Relaxed structures: OsTe2

Films of OsTe2 with (100) faces were cut to different thicknesses. Each has the bulk's composition, and bare surfaces. The in-plane lattice was held at the bulk's, and all atoms relaxed.

OsTe2 (Pnnm), relaxed in r2SCAN:
{"group": "Pnnm", "cell": {"a": 5.32, "b": 6.436, "c": 4.072}, "sites": [["Os", "2a", 0, 0, 0], ["Te", "4g", 0.2224, 0.367, 0]]}

OsTe2 (Pnnm), relaxed in PBEsol:
{"group": "Pnnm", "cell": {"a": 5.263, "b": 6.394, "c": 4.058}, "sites": [["Os", "2a", 0, 0, 0], ["Te", "4g", 0.2239, 0.3663, 0]]}

The (100) surface of OsTe2 (Pnnm), 5.3 Å film, relaxed in r2SCAN:
6
Lattice="6.4362 0 0 0 4.0715 0 0 0 17.9883" pbc="T T F"
Te 1.006 2.036 6.453
Os 3.094 2.036 7.898
Te 5.554 2.036 8.767
Te 2.336 0 9.221
Os 6.312 0 10.09
Te 4.224 0 11.536

The (100) surface of OsTe2 (Pnnm), 5.3 Å film, relaxed in PBEsol:
6
Lattice="6.3941 0 0 0 4.0584 0 0 0 17.9883" pbc="T T F"
Te 0.985 2.029 6.5
Os 3.085 2.029 7.899
Te 5.521 2.029 8.798
Te 2.324 0 9.19
Os 6.282 0 10.089
Te 4.182 0 11.488

The (100) surface of OsTe2 (Pnnm), 10.5 Å film, relaxed in r2SCAN:
12
Lattice="6.4362 0 0 0 4.0715 0 0 0 23.2513" pbc="T T F"
Te 0.955 2.036 6.46
Os 3.109 2.036 7.842
Te 5.569 2.036 8.753
Te 2.355 0 9.105
Os 0.012 0 10.309
Te 4.09 0 11.487
Te 0.872 2.036 11.764
Os 3.23 2.036 12.942
Te 5.573 2.036 14.147
Te 2.351 0 14.498
Os 6.327 0 15.409
Te 4.173 0 16.791

The (100) surface of OsTe2 (Pnnm), 10.5 Å film, relaxed in PBEsol:
12
Lattice="6.3941 0 0 0 4.0584 0 0 0 23.2513" pbc="T T F"
Te 0.995 2.029 6.472
Os 3.097 2.029 7.87
Te 5.518 2.029 8.791
Te 2.325 0 9.128
Os 6.391 0 10.32
Te 4.053 0 11.498
Te 0.856 2.029 11.753
Os 3.194 2.029 12.931
Te 5.522 2.029 14.123
Te 2.321 0 14.46
Os 6.294 0 15.381
Te 4.192 0 16.78

The (100) surface of OsTe2 (Pnnm), 15.8 Å film, relaxed in r2SCAN:
18
Lattice="6.4362 0 0 0 4.0715 0 0 0 28.5143" pbc="T T F"
Te 0.938 2.036 6.447
Os 3.11 2.036 7.819
Te 5.576 2.036 8.72
Te 2.357 0 9.077
Os 0.018 0 10.283
Te 4.096 0 11.453
Te 0.857 2.036 11.739
Os 3.217 2.036 12.926
Te 5.576 2.036 14.118
Te 2.358 0 14.396
Os 6.435 0 15.588
Te 4.075 0 16.775
Te 0.877 2.036 17.061
Os 3.237 2.036 18.232
Te 5.575 2.036 19.437
Te 2.358 0 19.794
Os 6.328 0 20.696
Te 4.156 0 22.068

The (100) surface of OsTe2 (Pnnm), 15.8 Å film, relaxed in PBEsol:
18
Lattice="6.3941 0 0 0 4.0584 0 0 0 28.5143" pbc="T T F"
Te 0.983 2.029 6.486
Os 3.103 2.029 7.875
Te 5.531 2.029 8.783
Te 2.333 0 9.128
Os 0.009 0 10.322
Te 4.062 0 11.488
Te 0.845 2.029 11.759
Os 3.186 2.029 12.939
Te 5.526 2.029 14.126
Te 2.329 0 14.388
Os 6.383 0 15.575
Te 4.042 0 16.755
Te 0.865 2.029 17.026
Os 3.206 2.029 18.192
Te 5.53 2.029 19.386
Te 2.334 0 19.731
Os 6.3 0 20.639
Te 4.18 0 22.029

The (100) surface of OsTe2 (Pnnm), 21.1 Å film, relaxed in r2SCAN:
24
Lattice="6.4362 0 0 0 4.0715 0 0 0 33.7773" pbc="T T F"
Te 0.937 2.036 6.417
Os 3.109 2.036 7.788
Te 5.576 2.036 8.691
Te 2.356 0 9.047
Os 0.018 0 10.253
Te 4.094 0 11.424
Te 0.858 2.036 11.71
Os 3.217 2.036 12.898
Te 5.579 2.036 14.085
Te 2.36 0 14.371
Os 0.001 0 15.56
Te 4.076 0 16.741
Te 0.857 2.036 17.036
Os 3.219 2.036 18.218
Te 5.578 2.036 19.406
Te 2.361 0 19.692
Os 6.435 0 20.879
Te 4.076 0 22.067
Te 0.876 2.036 22.354
Os 3.236 2.036 23.524
Te 5.574 2.036 24.73
Te 2.358 0 25.086
Os 6.327 0 25.989
Te 4.155 0 27.361

The (100) surface of OsTe2 (Pnnm), 21.1 Å film, relaxed in PBEsol:
24
Lattice="6.3941 0 0 0 4.0584 0 0 0 33.7773" pbc="T T F"
Te 0.992 2.029 6.483
Os 3.103 2.029 7.881
Te 5.533 2.029 8.781
Te 2.333 0 9.13
Os 0.011 0 10.323
Te 4.065 0 11.49
Te 0.848 2.029 11.758
Os 3.188 2.029 12.94
Te 5.531 2.029 14.123
Te 2.331 0 14.39
Os 6.387 0 15.574
Te 4.044 0 16.75
Te 0.847 2.029 17.027
Os 3.19 2.029 18.203
Te 5.528 2.029 19.387
Te 2.333 0 19.654
Os 6.385 0 20.837
Te 4.045 0 22.019
Te 0.868 2.029 22.287
Os 3.208 2.029 23.454
Te 5.53 2.029 24.647
Te 2.336 0 24.997
Os 6.3 0 25.896
Te 4.189 0 27.295
